Relaxed structures: Fm-3m Ni(111) on Pm-3m NiAl(111)

3 cells of Ni(111) on 1 of NiAl(111), with [11-2] along [10-1]; the film is strained by −4.9% and −4.9% in the plane and +5.4% along its normal. The learned potential PET-MAD placed the film on the substrate, for up to three pairs of terminations. DFT then relaxed up to 6 Å on each side of the interface, with the rest of the substrate held and the rest of the film rigid, and the same atoms of each slab alone.

The interface (7 Al and 25 Ni atoms), relaxed in r2SCAN+rVV10:
32
Lattice="4.0408 0 0 -2.0204 3.4994 0 0 0 35.84" pbc="T T F"
Al 2.017 1.165 6.545
Ni 2.018 3.498 7.354
Al -0.004 2.331 8.046
Ni 2.016 1.164 8.98
Al 2.019 3.498 9.776
Ni -0.002 2.331 10.589
Al 2.018 1.165 11.426
Ni 2.019 3.497 12.233
Al -0.004 2.333 13.062
Ni 2.013 1.169 13.931
Al 4.034 0.003 14.633
Ni -0.004 2.336 15.535
Al 2.016 1.172 16.557
Ni -0.003 0.007 16.897
Ni 1.353 0.004 18.807
Ni 3.352 1.184 18.805
Ni 1.33 2.326 18.803
Ni 2.689 0.006 20.869
Ni 0.665 1.166 20.868
Ni 2.681 2.338 20.869
Ni 4.031 0.002 22.941
Ni 2.011 1.168 22.928
Ni -0.01 2.335 22.913
Ni 1.337 0.002 24.984
Ni 3.357 1.168 24.984
Ni 1.337 2.335 24.984
Ni 2.684 0.002 27.094
Ni 0.664 1.168 27.094
Ni 2.684 2.335 27.094
Ni 4.031 0.002 29.205
Ni 2.01 1.168 29.205
Ni -0.01 2.335 29.205

The slab of Pm-3m NiAl(111) alone (7 Al and 7 Ni atoms), relaxed in r2SCAN+rVV10:
14
Lattice="4.0408 0 0 -2.0204 3.4994 0 0 0 24" pbc="T T F"
Al 2.017 1.165 6.812
Ni 2.018 3.498 7.621
Al -0.004 2.331 8.313
Ni 2.016 1.164 9.247
Al 2.019 3.498 10.043
Ni -0.002 2.331 10.856
Al 2.018 1.165 11.693
Ni 2.018 3.498 12.511
Al -0.003 2.332 13.346
Ni 2.016 1.166 14.166
Al 2.017 3.499 14.936
Ni 0 2.33 15.863
Al 2.021 1.164 16.689
Ni 2.022 3.496 17.195

The strained slab of Fm-3m Ni(111) alone (18 Ni atoms), relaxed in r2SCAN+rVV10:
18
Lattice="4.0408 0 0 -2.0204 3.4994 0 0 0 24" pbc="T T F"
Ni 1.341 0.008 6.874
Ni 3.361 1.175 6.874
Ni 1.341 2.341 6.874
Ni 2.684 0.002 8.922
Ni 0.663 1.168 8.922
Ni 2.684 2.335 8.922
Ni 4.031 0.003 10.988
Ni 2.011 1.169 10.988
Ni -0.01 2.336 10.988
Ni 1.339 0.006 13.055
Ni 3.36 1.172 13.055
Ni 1.339 2.339 13.055
Ni 2.686 0.006 15.166
Ni 0.666 1.172 15.166
Ni 2.686 2.339 15.166
Ni 4.033 0.006 17.276
Ni 2.013 1.172 17.276
Ni -0.008 2.339 17.276

The interface (7 Al and 25 Ni atoms), relaxed in r2SCAN+rVV10:
32
Lattice="4.0408 0 0 -2.0204 3.4994 0 0 0 35.84" pbc="T T F"
Ni 0.001 2.332 6.579
Al 2.02 1.166 7.092
Ni 0.001 0 7.927
Al -0.001 2.332 8.835
Ni 2.018 1.165 9.627
Al 2.02 3.499 10.421
Ni 0.001 2.333 11.272
Al 2.023 1.166 12.083
Ni -2.016 3.499 12.927
Al 0.001 2.335 13.743
Ni 2.02 1.169 14.551
Al 0.002 0.003 15.406
Ni 0.003 2.336 16.218
Al 2.022 1.17 16.89
Ni -0.642 1.176 18.764
Ni 1.331 2.36 18.764
Ni -0.681 3.475 18.764
Ni 2.694 0.009 20.834
Ni 0.682 1.164 20.834
Ni 2.688 2.329 20.834
Ni 2.021 1.165 22.908
Ni 0 2.332 22.884
Ni 2.021 3.498 22.886
Ni -0.673 1.165 24.949
Ni 1.347 2.332 24.949
Ni -0.673 3.498 24.949
Ni 0.674 1.165 27.059
Ni -1.346 2.332 27.059
Ni 0.674 3.498 27.059
Ni 2.021 1.165 29.17
Ni 0 2.332 29.17
Ni -2.02 3.498 29.17

The slab of Pm-3m NiAl(111) alone (7 Al and 7 Ni atoms), relaxed in r2SCAN+rVV10:
14
Lattice="4.0408 0 0 -2.0204 3.4994 0 0 0 24" pbc="T T F"
Ni 0.001 2.332 6.813
Al 2.02 1.166 7.325
Ni 0.001 0 8.16
Al -0.001 2.332 9.069
Ni 2.018 1.165 9.861
Al 2.02 3.499 10.654
Ni 0.001 2.333 11.506
Al 2.022 1.166 12.318
Ni 0.001 0.001 13.169
Al -0.002 2.335 13.96
Ni 2.017 1.17 14.783
Al -0.001 0.003 15.711
Ni -0.001 2.335 16.361
Al 2.018 1.17 17.201
